Relaxed point defects in MgHg2Te3 (Cc)

Each is one defect in a periodic cell, named by the atoms that it adds and removes. Nearby atoms may have rearranged, and its site needn't be the most stable one. Unless it was free, the lattice is the bulk crystal's, which may come from another functional.

One interstitial Cu atom (CuHg4Mg2Te6), relaxed in r2SCAN+rVV10 with the lattice free:
13
Lattice="-3.9675 -6.8014 -0.0404 3.9392 -6.7834 0.1052 -2.518 -0.0419 7.7449" pbc="T T T"
Mg -0.005 -12.544 0.12
Hg 0.103 -8 0.705
Te -1.28 -5.591 0.975
Cu 0.124 -3.494 0.994
Te -1.095 -1.278 1.126
Te -1.321 -10.367 1.429
Hg -1.84 -5.814 3.717
Mg -1.502 -1.144 3.884
Hg -1.919 -10.28 4.33
Te -3.033 -3.372 4.622
Te 0.882 -5.888 5.138
Te -3.021 -7.885 5.23
Hg -0.946 -3.324 6.494

One Te vacancy (Hg20Mg10Te29), relaxed in r2SCAN+rVV10:
59
Lattice="10.6318 0 -7.512 9.2506 6.8823 7.5108 18.5012 0 15.0216" pbc="T T T"
Hg 13.322 1.24 -3.183
Te 7.986 1.13 -2.812
Te 16.056 1.193 -2.823
Mg 15.933 1.136 -0.032
Mg 7.934 1.289 -0.02
Hg 11.963 3.579 0.018
Te 10.592 1.229 0.873
Te 18.549 1.201 0.928
Te 14.66 3.458 0.884
Te 18.694 5.911 0.92
Hg 6.772 3.548 3.486
Hg 10.641 1.084 3.707
Hg 14.568 3.461 3.714
Mg 18.549 5.786 3.7
Hg 18.538 1.169 3.773
Hg 22.652 3.397 3.768
Te 9.336 3.472 4.618
Te 21.203 5.722 4.604
Te 13.279 5.857 4.551
Te 13.288 1.143 4.711
Te 21.234 1.121 4.678
Te 25.281 3.445 4.683
Te 17.253 3.518 4.675
Hg 13.531 5.223 7.219
Hg 9.162 3.509 7.423
Mg 13.191 1.053 7.516
Mg 21.163 1.133 7.466
Hg 17.253 3.414 7.522
Hg 25.187 3.481 7.524
Hg 21.168 5.787 7.458
Te 15.857 1.134 8.409
Te 23.808 1.172 8.409
Te 11.873 3.374 8.425
Te 19.922 3.445 8.431
Te 27.891 3.528 8.38
Te 15.958 5.81 8.45
Te 23.833 5.789 8.47
Mg 31.848 5.812 11.103
Hg 15.977 1.096 11.24
Hg 23.828 1.5 11.205
Hg 27.756 3.418 11.188
Mg 15.861 5.744 11.24
Hg 20.076 3.564 11.262
Mg 23.775 5.695 11.271
Te 18.645 1.198 12.182
Te 30.449 3.601 12.164
Te 18.487 5.745 12.196
Te 26.436 5.734 12.159
Te 34.449 5.722 12.164
Te 22.539 3.533 12.532
Mg 18.612 1.297 14.946
Hg 26.258 5.544 14.998
Hg 34.507 5.798 14.986
Hg 18.738 5.904 15.064
Hg 21.289 2.156 15.479
Te 24.749 3.332 15.81
Te 21.348 5.54 15.877
Te 28.997 5.803 15.943
Mg 29.113 5.771 18.735

One Mg vacancy (Hg20Mg9Te30), relaxed in r2SCAN+rVV10:
59
Lattice="10.6318 0 -7.512 9.2506 6.8823 7.5108 18.5012 0 15.0216" pbc="T T T"
Hg 13.162 1.388 -3.81
Te 15.846 1.121 -2.881
Te 8.12 1.152 -2.842
Mg 15.89 1.112 -0.089
Mg 7.937 1.159 -0.074
Hg 19.571 3.444 0.061
Hg 11.908 3.496 0.301
Te 18.511 0.986 0.913
Te 14.651 3.405 0.93
Te 18.729 5.932 0.879
Te 10.522 1.159 1.013
Mg 18.544 5.7 3.626
Hg 14.578 3.469 3.745
Hg 18.55 1.162 3.76
Hg 6.662 3.437 3.796
Hg 22.65 3.555 3.785
Hg 10.565 1.04 3.874
Te 25.332 3.345 4.598
Te 13.245 5.845 4.574
Te 21.184 5.822 4.624
Te 13.282 1.135 4.714
Te 21.219 1.234 4.733
Te 9.308 3.431 4.732
Te 17.244 3.48 4.695
Hg 24.564 3.356 7.236
Hg 13.477 5.228 7.246
Hg 21.169 5.86 7.427
Mg 21.155 1.107 7.515
Mg 13.25 1.272 7.495
Hg 17.326 3.427 7.533
Te 15.891 1.144 8.388
Te 28.559 2.955 8.428
Te 19.967 3.459 8.441
Te 23.786 1.049 8.519
Te 11.786 3.439 8.459
Te 15.924 5.765 8.483
Te 23.843 5.758 8.471
Hg 16.184 0.871 11.173
Hg 19.737 3.178 11.228
Hg 28.049 3.485 11.157
Mg 23.803 5.713 11.277
Mg 15.851 5.754 11.297
Mg 31.776 5.843 11.325
Hg 23.957 1.407 11.383
Te 26.482 5.658 12.093
Te 18.483 5.617 12.226
Te 34.406 5.722 12.221
Te 22.417 3.534 12.291
Te 18.548 1.078 12.545
Te 30.529 3.628 12.451
Hg 26.363 5.632 14.919
Hg 18.628 5.588 15.072
Hg 34.621 5.694 15.064
Hg 22.32 3.486 15.18
Te 20.372 1.574 15.957
Te 25.037 3.356 15.96
Te 28.999 5.811 16.056
Te 21.244 5.944 16.065
Mg 29.016 5.798 18.854

One interstitial Ag atom (AgHg32Mg16Te48, charge +1), relaxed in r2SCAN+rVV10:
97
Lattice="-15.906 0 0.0009 2.6789 13.7645 -7.5115 2.6789 -13.7645 -7.5115" pbc="T T T"
Te -7.948 1.168 -14.107
Te -0.003 1.221 -14.084
Te -3.917 -1.095 -14.041
Te 4.098 -1.121 -14.043
Hg -3.919 -5.745 -11.283
Hg 4.02 -5.725 -11.272
Mg -11.884 -1.136 -11.269
Mg -3.963 -1.133 -11.271
Hg 0.073 1.12 -11.25
Hg -7.879 1.18 -11.286
Hg -3.972 3.435 -11.255
Mg -7.947 5.749 -11.267
Mg 0.016 5.729 -11.275
Hg -7.884 -3.495 -11.236
Hg 0.059 -3.471 -11.219
Hg 4.007 3.447 -11.237
Te -9.242 -1.151 -10.389
Te -1.334 -1.163 -10.355
Te -1.283 3.452 -10.353
Te -5.316 5.738 -10.352
Te -5.317 -8.016 -10.34
Te 2.644 -8.017 -10.334
Te -9.233 -5.781 -10.283
Te -1.275 -5.783 -10.28
Te -5.221 -3.414 -10.318
Te 2.724 -3.401 -10.311
Te -5.246 1.11 -10.275
Te 2.72 1.109 -10.28
Te -9.226 3.47 -10.328
Te 2.637 5.737 -10.335
Te -9.231 7.998 -10.28
Te -1.283 7.975 -10.281
Hg -9.544 -1.122 -7.622
Hg -1.14 3.729 -7.58
Mg -5.308 -12.615 -7.513
Mg 2.649 -12.599 -7.515
Hg -9.242 -10.305 -7.489
Hg -1.247 -10.279 -7.508
Hg -13.195 -8.003 -7.51
Hg -5.26 -8.011 -7.519
Mg -1.307 -5.755 -7.516
Mg -9.259 -5.73 -7.514
Hg -13.225 -3.446 -7.483
Hg -5.297 -3.433 -7.502
Hg -1.252 -1.073 -7.545
Mg 2.654 1.149 -7.508
Mg -5.295 1.155 -7.504
Hg -9.207 3.474 -7.511
Hg -13.179 5.75 -7.511
Hg -5.3 5.743 -7.537
Mg -9.274 8.044 -7.505
Mg -1.316 8.047 -7.509
Hg -13.202 10.281 -7.498
Hg -5.295 10.354 -7.498
Hg -9.248 12.646 -7.515
Hg -1.287 12.658 -7.214
Te -6.577 -10.334 -6.567
Te 1.391 -10.328 -6.555
Te -6.637 -5.722 -6.575
Te 1.306 -5.73 -6.581
Te -6.694 -1.089 -6.565
Te -10.629 1.212 -6.557
Te -2.617 1.279 -6.643
Te -6.642 8.046 -6.593
Te 1.307 8.022 -6.584
Te -10.549 10.317 -6.555
Te -10.55 -7.978 -6.526
Te -2.612 -7.985 -6.534
Te -10.564 -3.484 -6.528
Te -2.582 -3.458 -6.545
Te 1.375 -1.108 -6.525
Te -6.567 3.421 -6.546
Te 1.415 3.429 -6.524
Te -10.54 5.779 -6.525
Te -2.65 5.823 -6.51
Te -2.629 10.295 -6.547
Ag -3.991 -1.042 -5.582
Hg -14.56 -5.748 -3.757
Hg -6.613 -5.736 -3.751
Mg -6.636 -1.137 -3.763
Mg 1.31 -1.135 -3.755
Hg -2.637 1.142 -3.767
Mg -10.625 5.73 -3.752
Hg -10.582 -3.439 -3.685
Hg -10.568 1.127 -3.72
Hg -14.582 3.446 -3.682
Hg -6.639 3.457 -3.719
Mg -2.66 5.722 -3.734
Hg -2.642 -3.455 -3.644
Te -7.91 -3.408 -2.808
Te 0.04 -3.413 -2.812
Te -11.972 -1.149 -2.828
Te -7.914 1.112 -2.772
Te 0.007 1.106 -2.778
Te -11.901 3.455 -2.805
Te -3.962 3.45 -2.819
Te -4.033 -1.15 -2.691

One interstitial Cu atom (CuHg16Mg8Te24, charge -1), relaxed in r2SCAN+rVV10:
49
Lattice="-6.6553 -6.8823 7.5117 -6.6553 6.8823 7.5117 -9.2506 -6.8823 -7.5108" pbc="T T T"
Mg -10.406 -8.016 -3.783
Hg -10.539 -3.436 -3.605
Te -11.796 -5.818 -2.764
Te -7.845 -3.299 -2.804
Mg -15.867 -12.596 -0.004
Hg -12.004 -10.29 0.004
Mg -11.904 -5.592 0.036
Hg -8.078 -3.313 0.023
Hg -12.07 -1.013 -0.006
Hg -15.946 -7.997 0.081
Hg -4.17 -1.046 0.205
Te -13.369 -3.351 0.751
Te -9.205 -5.823 0.903
Te -5.35 -3.481 0.912
Te -1.413 -1.006 0.942
Te -13.207 -7.924 0.962
Te -9.369 -1.054 1.031
Cu -10.997 -6.711 2.525
Hg -12.564 -4.849 3.137
Hg -5.342 -3.316 3.742
Mg -13.285 -7.749 3.801
Hg -17.43 -5.674 3.798
Mg -9.26 -1.091 3.806
Hg -5.21 1.218 3.804
Hg -9.397 3.357 3.784
Hg -13.582 1.019 3.995
Hg -9.102 -5.545 4.129
Te -14.43 -1.566 4.447
Te -6.679 3.49 4.623
Te -18.656 -8.038 4.657
Te -10.601 -8.039 4.739
Te -6.424 -5.77 4.74
Te -18.59 -3.271 4.674
Te -6.641 -1.046 4.727
Te -10.734 1.077 4.713
Te -10.566 -3.283 4.796
Te -14.824 -5.676 4.853
Hg -14.72 -1.222 7.17
Hg -6.797 3.575 7.449
Mg -10.623 1.154 7.47
Mg -14.677 -5.711 7.583
Hg -10.53 -3.23 7.595
Te -12.051 -1.022 8.421
Te -12.025 -5.545 8.462
Te -7.896 -3.473 8.542
Te -15.983 -3.437 8.466
Te -8.031 1.223 8.45
Te -19.98 -5.641 8.575
Mg -11.981 -1.197 11.16

One interstitial Cu atom (CuHg32Mg16Te48, charge +1), relaxed in r2SCAN+rVV10:
97
Lattice="-15.906 0 0.0009 2.6789 13.7645 -7.5115 2.6789 -13.7645 -7.5115" pbc="T T T"
Te -7.953 1.164 -14.111
Te -0.011 1.218 -14.074
Te -3.915 -1.108 -14.039
Te 4.089 -1.122 -14.032
Hg -11.877 -5.739 -11.25
Mg -3.949 -1.162 -11.269
Hg -7.906 1.177 -11.293
Hg -3.941 3.433 -11.252
Mg 0.003 5.706 -11.252
Mg -7.936 5.751 -11.263
Hg -3.931 -5.755 -11.24
Hg -7.872 -3.493 -11.233
Hg 0.078 -3.475 -11.241
Mg -11.86 -1.148 -11.25
Hg 0.069 1.128 -11.241
Hg -11.888 3.44 -11.222
Te -1.316 -1.175 -10.365
Te -5.304 -8.05 -10.338
Te 2.646 -8.026 -10.32
Te -9.222 -5.784 -10.279
Te -1.27 -5.777 -10.276
Te -5.223 -3.422 -10.288
Te 2.737 -3.409 -10.306
Te -9.223 -1.155 -10.342
Te -5.253 1.094 -10.33
Te 2.727 1.097 -10.286
Te -1.284 3.429 -10.291
Te -9.22 3.475 -10.317
Te -5.312 5.721 -10.337
Te 2.629 5.721 -10.33
Te -9.245 7.983 -10.267
Te -1.269 7.973 -10.287
Hg -9.477 -1.087 -7.563
Mg -5.281 1.182 -7.584
Mg -5.317 -12.617 -7.501
Mg 2.647 -12.606 -7.512
Hg -9.24 -10.3 -7.463
Hg -1.25 -10.271 -7.463
Hg -13.203 -8.003 -7.492
Hg -5.259 -8.003 -7.519
Mg -1.292 -5.76 -7.506
Mg -9.245 -5.74 -7.514
Hg -13.178 -3.439 -7.476
Hg -5.248 -3.414 -7.462
Hg -1.251 -1.2 -7.548
Mg -13.223 1.133 -7.515
Hg -9.202 3.51 -7.504
Hg -1.21 3.635 -7.487
Hg -13.221 5.735 -7.508
Hg -5.31 5.765 -7.523
Mg -9.281 8.031 -7.499
Mg -1.298 8.02 -7.522
Hg -13.201 10.288 -7.487
Hg -5.292 10.331 -7.476
Hg -9.246 12.636 -7.506
Hg -1.296 12.665 -7.213
Te -6.572 -10.329 -6.56
Te -6.626 -5.717 -6.58
Te 1.327 -5.719 -6.573
Te -2.58 -3.488 -6.555
Te -2.653 1.129 -6.621
Te -6.561 3.418 -6.556
Te -6.658 8.043 -6.557
Te 1.31 8.021 -6.568
Te -2.613 10.277 -6.567
Te 1.395 -10.334 -6.544
Te -10.552 -7.973 -6.519
Te -2.614 -7.985 -6.513
Te -10.518 -3.474 -6.521
Te -6.541 -1.064 -6.469
Te 1.388 -1.115 -6.537
Te -10.611 1.232 -6.534
Te 1.398 3.393 -6.529
Te -10.572 5.781 -6.517
Te -2.653 5.811 -6.502
Te -10.549 10.31 -6.545
Cu -4.371 -0.258 -5.178
Hg -6.594 -5.774 -3.762
Mg 1.301 -1.167 -3.771
Hg 1.33 -5.756 -3.75
Hg -10.609 -3.453 -3.682
Hg -2.63 -3.467 -3.738
Mg -6.683 -1.189 -3.676
Hg -10.594 1.132 -3.693
Hg -2.594 1.193 -3.675
Hg -6.619 3.415 -3.735
Hg -14.558 3.461 -3.699
Mg -10.609 5.73 -3.748
Mg -2.654 5.74 -3.729
Te -7.94 -3.472 -2.788
Te 0.024 -3.428 -2.799
Te -11.988 -1.156 -2.819
Te -4.036 -1.193 -2.756
Te -7.934 1.103 -2.756
Te 0.035 1.104 -2.778
Te -11.9 3.468 -2.781
Te -3.963 3.477 -2.784

One interstitial Li atom (Hg32LiMg16Te48, charge +1), relaxed in r2SCAN+rVV10:
97
Lattice="-15.906 0 0.0009 2.6789 13.7645 -7.5115 2.6789 -13.7645 -7.5115" pbc="T T T"
Te -7.946 1.162 -14.097
Te 0.004 1.197 -14.089
Te -3.918 -1.1 -14.009
Te 4.095 -1.121 -14.023
Hg -3.918 -5.761 -11.265
Hg -11.866 -5.749 -11.253
Hg 0.093 1.127 -11.264
Hg -7.888 1.164 -11.287
Mg -7.937 5.748 -11.255
Mg 0.017 5.713 -11.251
Hg -7.898 -3.475 -11.237
Hg 0.084 -3.476 -11.231
Mg -11.879 -1.141 -11.247
Mg -3.963 -1.126 -11.24
Hg -11.866 3.444 -11.223
Hg -3.95 3.438 -11.247
Te -1.316 -1.166 -10.376
Te -9.243 -1.149 -10.352
Te -5.315 -8.028 -10.332
Te 2.642 -8.022 -10.324
Te -9.224 -5.777 -10.264
Te -1.274 -5.77 -10.256
Te -5.229 -3.422 -10.326
Te 2.738 -3.413 -10.307
Te -5.254 1.118 -10.267
Te 2.73 1.107 -10.272
Te -1.277 3.43 -10.323
Te -9.207 3.47 -10.308
Te -5.31 5.731 -10.335
Te 2.638 5.721 -10.324
Te -9.232 7.985 -10.258
Te -1.285 7.96 -10.263
Hg -9.405 -1.13 -7.568
Hg -1.201 -1.105 -7.583
Mg -5.312 -12.622 -7.495
Mg 2.652 -12.601 -7.5
Hg -9.236 -10.307 -7.467
Hg -1.248 -10.283 -7.476
Hg -13.198 -7.999 -7.502
Hg -5.251 -8.02 -7.52
Mg -1.299 -5.755 -7.489
Mg -9.259 -5.745 -7.499
Hg -5.291 -3.481 -7.53
Hg -13.18 -3.447 -7.488
Mg -13.223 1.132 -7.501
Mg -5.304 1.176 -7.504
Hg -9.222 3.484 -7.492
Hg -1.167 3.612 -7.531
Hg -13.206 5.748 -7.506
Hg -5.284 5.759 -7.524
Mg -9.277 8.026 -7.487
Mg -1.313 8.014 -7.492
Hg -13.195 10.287 -7.462
Hg -5.293 10.344 -7.469
Hg -9.237 12.643 -7.506
Hg -1.275 12.638 -7.267
Te -6.574 -10.337 -6.553
Te -6.636 -5.742 -6.565
Te 1.32 -5.718 -6.57
Te -10.603 1.189 -6.554
Te -2.643 1.185 -6.586
Te -6.647 8.041 -6.572
Te 1.307 8.021 -6.566
Te 1.395 -10.325 -6.539
Te -10.557 -7.984 -6.51
Te -2.613 -7.985 -6.508
Te -10.534 -3.48 -6.518
Te -2.585 -3.447 -6.531
Te -6.591 -1.108 -6.506
Te 1.4 -1.122 -6.514
Te -6.576 3.437 -6.54
Te 1.419 3.406 -6.52
Te -10.568 5.778 -6.508
Te -2.636 5.78 -6.503
Te -10.539 10.311 -6.544
Te -2.619 10.278 -6.547
Li -3.851 -1.192 -5.579
Hg -14.549 -5.775 -3.75
Hg -6.616 -5.745 -3.743
Hg -10.59 -3.453 -3.681
Mg -6.662 -1.135 -3.706
Mg 1.308 -1.141 -3.739
Hg -10.589 1.138 -3.725
Hg -2.628 1.162 -3.71
Hg -6.615 3.447 -3.718
Hg -14.563 3.454 -3.687
Mg -10.622 5.736 -3.741
Mg -2.661 5.745 -3.728
Hg -2.602 -3.5 -3.626
Te -7.921 -3.424 -2.78
Te 0.062 -3.434 -2.78
Te -11.97 -1.151 -2.818
Te -7.936 1.125 -2.753
Te 0.022 1.113 -2.757
Te -11.898 3.467 -2.783
Te -3.954 3.475 -2.789
Te -4.016 -1.164 -2.742

One interstitial Zn atom (Hg32Mg16Te48Zn, charge +2), relaxed in r2SCAN+rVV10:
97
Lattice="-15.906 0 0.0009 2.6789 13.7645 -7.5115 2.6789 -13.7645 -7.5115" pbc="T T T"
Te 4.086 -1.133 -14.082
Te -7.94 1.165 -14.094
Te 0 1.258 -14.114
Te -3.92 -1.099 -14.049
Hg -3.901 -5.752 -11.27
Hg 4.006 -5.72 -11.263
Mg -11.847 -1.148 -11.298
Mg -3.952 -1.124 -11.281
Hg 0.098 1.114 -11.274
Hg -7.886 1.201 -11.272
Hg -3.968 3.429 -11.262
Mg -7.934 5.736 -11.281
Mg 0.021 5.693 -11.277
Hg -7.898 -3.521 -11.246
Hg 0.09 -3.491 -11.247
Hg 3.996 3.435 -11.229
Te -5.218 -3.409 -10.366
Te -9.208 -1.154 -10.391
Te -1.316 -1.176 -10.402
Te -1.286 3.414 -10.35
Te -5.307 5.725 -10.352
Te -5.305 -8.014 -10.334
Te 2.642 -8.015 -10.332
Te -9.236 -5.794 -10.295
Te -1.269 -5.754 -10.252
Te 2.74 -3.391 -10.316
Te -5.239 1.107 -10.292
Te 2.738 1.083 -10.298
Te -9.232 3.473 -10.327
Te 2.63 5.721 -10.325
Te -1.306 7.925 -10.281
Te -9.236 7.978 -10.293
Hg -5.322 -3.545 -7.593
Hg -9.618 -1.127 -7.648
Hg -1.118 -1.079 -7.633
Hg -1.145 3.768 -7.596
Mg -5.314 -12.616 -7.517
Mg 2.663 -12.602 -7.505
Hg -9.27 -10.285 -7.48
Hg -1.238 -10.202 -7.484
Hg -5.256 -8.045 -7.512
Hg 2.657 -8.001 -7.504
Mg -9.251 -5.749 -7.533
Mg -1.347 -5.641 -7.483
Hg -13.175 -3.48 -7.488
Mg -13.214 1.137 -7.529
Mg -5.276 1.193 -7.546
Hg -9.205 3.487 -7.516
Hg -13.223 5.682 -7.497
Hg -5.326 5.734 -7.54
Mg -9.282 8.027 -7.516
Mg -1.303 8.019 -7.506
Hg -13.215 10.255 -7.486
Hg -5.32 10.344 -7.477
Hg -9.264 12.634 -7.498
Hg -1.323 12.664 -7.141
Te -6.59 -10.342 -6.57
Te -6.643 -5.756 -6.563
Te 1.282 -5.707 -6.581
Te -6.651 8.03 -6.583
Te 1.31 7.988 -6.58
Te -10.559 10.304 -6.563
Te -2.631 10.277 -6.58
Te 1.389 -10.336 -6.547
Te -10.584 -7.968 -6.538
Te -2.609 -7.92 -6.529
Te -10.52 -3.497 -6.514
Te -2.646 -3.322 -6.508
Te -6.53 -1.105 -6.527
Te 1.435 -1.125 -6.531
Te -2.649 1.123 -6.548
Te -10.601 1.213 -6.544
Te -6.565 3.414 -6.549
Te 1.376 3.361 -6.516
Te -10.565 5.765 -6.538
Te -2.674 5.806 -6.502
Zn -3.995 -1.009 -5.567
Hg 1.338 -5.773 -3.759
Mg 1.312 -1.152 -3.771
Mg -10.605 5.731 -3.767
Hg -6.644 -5.724 -3.738
Hg -10.606 -3.454 -3.669
Mg -6.661 -1.147 -3.727
Hg -10.598 1.121 -3.701
Hg -6.67 3.441 -3.732
Hg -14.558 3.471 -3.674
Mg -2.653 5.753 -3.722
Hg -2.585 -3.584 -3.598
Hg -2.566 1.289 -3.625
Te -3.986 -1.155 -2.862
Te -7.925 -3.415 -2.792
Te 0.07 -3.427 -2.8
Te -11.98 -1.159 -2.815
Te -7.927 1.109 -2.773
Te 0.069 1.104 -2.764
Te -11.886 3.465 -2.8
Te -3.996 3.509 -2.801

One interstitial O atom (Hg16Mg8OTe24), loosely relaxed in r2SCAN+rVV10:
49
Lattice="-6.6553 -6.8823 7.5117 -6.6553 6.8823 7.5117 -9.2506 -6.8823 -7.5108" pbc="T T T"
Mg -10.557 -7.945 -3.7
Hg -10.464 -3.569 -3.653
Te -7.728 -3.155 -3.016
Te -11.765 -5.744 -2.496
Hg -7.83 -3.273 -0.179
Mg -15.812 -12.634 -0.043
Hg -15.913 -3.363 0.021
Hg -11.882 -1.182 -0.012
Hg -3.953 -1.082 0.08
Te -13.501 -8.132 0.203
Mg -11.869 -5.795 0.485
Te -9.143 -5.577 0.921
Te -5.225 -3.469 0.91
Te -13.246 -3.447 0.978
Te -9.224 -1.085 0.959
Te -1.278 -1.04 1.023
O -12.575 -7.161 1.715
Mg -12.97 -7.724 3.513
Hg -9.211 -5.707 3.749
Hg -5.252 -3.491 3.748
Mg -9.201 -1.19 3.74
Hg -17.176 -5.791 3.817
Hg -13.3 -3.377 3.802
Hg -13.262 1.234 3.831
Hg -9.266 3.404 3.837
Hg -5.15 1.126 4.007
Te -18.455 -3.425 4.619
Te -18.51 -8.097 4.675
Te -10.509 -7.997 4.746
Te -14.503 -5.761 4.749
Te -6.532 -5.806 4.71
Te -10.582 -3.409 4.701
Te -14.588 -1.07 4.745
Te -10.547 1.051 4.701
Te -6.564 3.484 4.704
Te -6.603 -1.208 4.751
Mg -14.598 -5.696 7.533
Hg -18.544 -3.562 7.47
Hg -10.768 -3.531 7.515
Mg -10.623 1.135 7.468
Hg -7.135 -1.249 7.646
Hg -14.607 -1.094 7.59
Te -19.89 -5.791 8.481
Te -8.086 -3.68 8.514
Te -15.925 -3.429 8.485
Te -11.906 -1.113 8.469
Te -8.036 1.227 8.474
Te -12.027 -5.768 8.615
Mg -11.875 -1.162 11.241

One interstitial O atom (Hg32Mg16OTe48, charge -2), relaxed in r2SCAN+rVV10:
97
Lattice="-15.906 0 0.0009 2.6789 13.7645 -7.5115 2.6789 -13.7645 -7.5115" pbc="T T T"
Te -7.938 1.097 -14.085
Te 0.048 1.062 -14.07
Te -3.856 -1.137 -14.03
Te 4.04 -1.094 -14.044
Hg -11.853 -5.718 -11.278
Hg -7.849 -3.455 -11.256
Mg -11.847 -1.144 -11.281
Hg -7.775 1.137 -11.258
Hg -11.813 3.312 -11.256
Mg -3.895 -1.153 -11.239
Hg 0.029 1.319 -11.224
Hg -3.714 3.488 -11.179
Mg -7.939 5.779 -11.212
Hg -3.689 -5.744 -11.142
Hg 0.007 -3.582 -11.107
Te 2.713 -8.05 -10.356
Te -5.306 -8.005 -10.392
Te -1.24 -1.099 -10.395
Te -1.042 3.782 -10.44
Te -9.198 -5.757 -10.254
Te -5.196 -3.433 -10.31
Te 2.758 -3.385 -10.337
Te -9.22 -1.142 -10.342
Te -5.122 1.147 -10.273
Te 2.72 1.053 -10.275
Te -9.147 3.432 -10.326
Te -5.298 5.705 -10.324
Te -9.34 7.959 -10.285
Te 2.772 5.566 -10.241
Te -1.384 7.981 -10.129
Te -1.196 -5.798 -9.892
Hg -1.234 3.57 -7.661
Hg -5.351 -8.121 -7.582
Hg -1.25 -1.002 -7.587
Hg -1.282 12.589 -7.63
Mg -5.256 -12.627 -7.475
Mg 2.666 -12.63 -7.51
Hg -1.264 -10.461 -7.54
Hg -9.256 -10.373 -7.464
Hg -13.121 -8.049 -7.521
Mg -9.238 -5.717 -7.471
Hg -13.057 -3.35 -7.511
Hg -5.287 -3.421 -7.471
Hg -9.2 -1.081 -7.512
Mg -13.22 1.158 -7.505
Mg -5.222 1.155 -7.493
Hg -9.179 3.452 -7.501
Hg -13.123 5.72 -7.452
Hg -5.2 5.799 -7.509
Mg -9.188 8.031 -7.529
Hg -5.164 10.287 -7.486
Hg -13.196 10.379 -7.502
Hg -9.177 12.603 -7.537
Mg -1.295 8.042 -7.393
Te -2.712 -8.225 -6.711
Mg -1.315 -5.769 -6.716
Te 1.516 -5.69 -6.701
Te -2.624 -3.27 -6.654
Te 1.401 -10.353 -6.572
Te -6.606 -5.754 -6.576
Te -10.6 1.187 -6.571
Te -2.582 1.284 -6.617
Te -6.517 3.433 -6.557
Te 1.4 3.417 -6.558
Te 1.38 8.039 -6.596
Te -10.52 10.288 -6.568
Te -6.611 -10.407 -6.518
Te -10.481 -8.008 -6.486
Te -10.444 -3.416 -6.492
Te -6.56 -1.064 -6.492
Te 1.404 -1.092 -6.536
Te -10.472 5.781 -6.492
Te -6.586 8.049 -6.489
Te -2.577 5.789 -6.431
Te -2.548 10.313 -6.444
O -1.358 -5.877 -4.82
Mg -2.25 -7.371 -4.074
Hg 0.981 -5.824 -3.945
Hg -2.413 -3.869 -3.905
Mg -14.536 -1.103 -3.759
Hg -2.676 1.015 -3.781
Hg -6.631 -5.743 -3.743
Mg -6.546 -1.124 -3.705
Hg -10.504 1.145 -3.736
Hg -14.552 3.375 -3.742
Hg -6.553 3.476 -3.707
Mg -10.62 5.74 -3.731
Hg -10.609 -3.572 -3.632
Mg -2.647 5.796 -3.641
Te -3.902 -1.325 -2.895
Te -7.908 -3.388 -2.799
Te 0.133 -3.365 -2.786
Te -11.905 -1.146 -2.847
Te 0.013 1.095 -2.771
Te -11.877 3.45 -2.787
Te -3.866 3.418 -2.848
Te -7.859 1.129 -2.742

One interstitial F atom (FHg16Mg8Te24, charge +1), loosely relaxed in r2SCAN+rVV10:
49
Lattice="-6.6553 -6.8823 7.5117 -6.6553 6.8823 7.5117 -9.2506 -6.8823 -7.5108" pbc="T T T"
Mg -10.652 -7.943 -3.809
Te -7.901 -3.418 -2.852
Te -11.927 -5.687 -2.821
Mg -11.964 -5.752 -0.067
Hg -4.302 -1.082 -0.054
Hg -11.837 -1.049 -0.083
Hg -7.946 -3.475 -0.005
Hg -11.847 -10.211 0.105
Hg -15.572 -2.704 0.356
Te -5.246 -3.56 0.842
Te -9.179 -1.072 0.834
Te -13.332 -7.949 0.879
Te -9.361 -5.708 0.915
Te -13.033 -3.397 0.994
Te -1.53 -0.838 0.951
Mg -13.26 -8.075 3.638
Mg -9.284 -1.222 3.591
Hg -13.499 1.078 3.61
Hg -17.189 -10.279 3.728
Hg -9.321 -5.728 3.748
Hg -5.257 -3.736 3.663
Hg -13.218 -3.366 3.851
Hg -5.337 0.877 3.858
Hg -9.454 3.296 3.913
Hg -17.207 -5.68 4.27
Te -6.693 -1.444 4.545
Te -10.79 0.912 4.482
Te -18.644 -8.025 4.573
Te -10.666 -8.046 4.652
Te -6.656 -5.943 4.674
Te -14.48 -5.782 4.675
Te -10.566 -3.415 4.725
Te -18.568 -3.331 4.699
Te -14.733 -1.185 4.691
Te -6.984 2.785 5.386
Mg -10.54 1.195 7.189
Mg -6.65 -5.637 7.422
Hg -6.771 -1.154 7.362
Mg -14.569 -5.653 7.472
Hg -14.63 -1.101 7.544
Hg -10.694 -3.333 7.578
Te -7.84 1.426 7.836
Te -19.932 -5.682 8.316
Te -11.904 -0.919 8.289
Te -7.991 -3.427 8.414
Te -12.014 -5.616 8.546
Te -15.846 -3.435 8.554
Mg -11.993 -1.192 11.012
F -12.772 -2.857 11.089
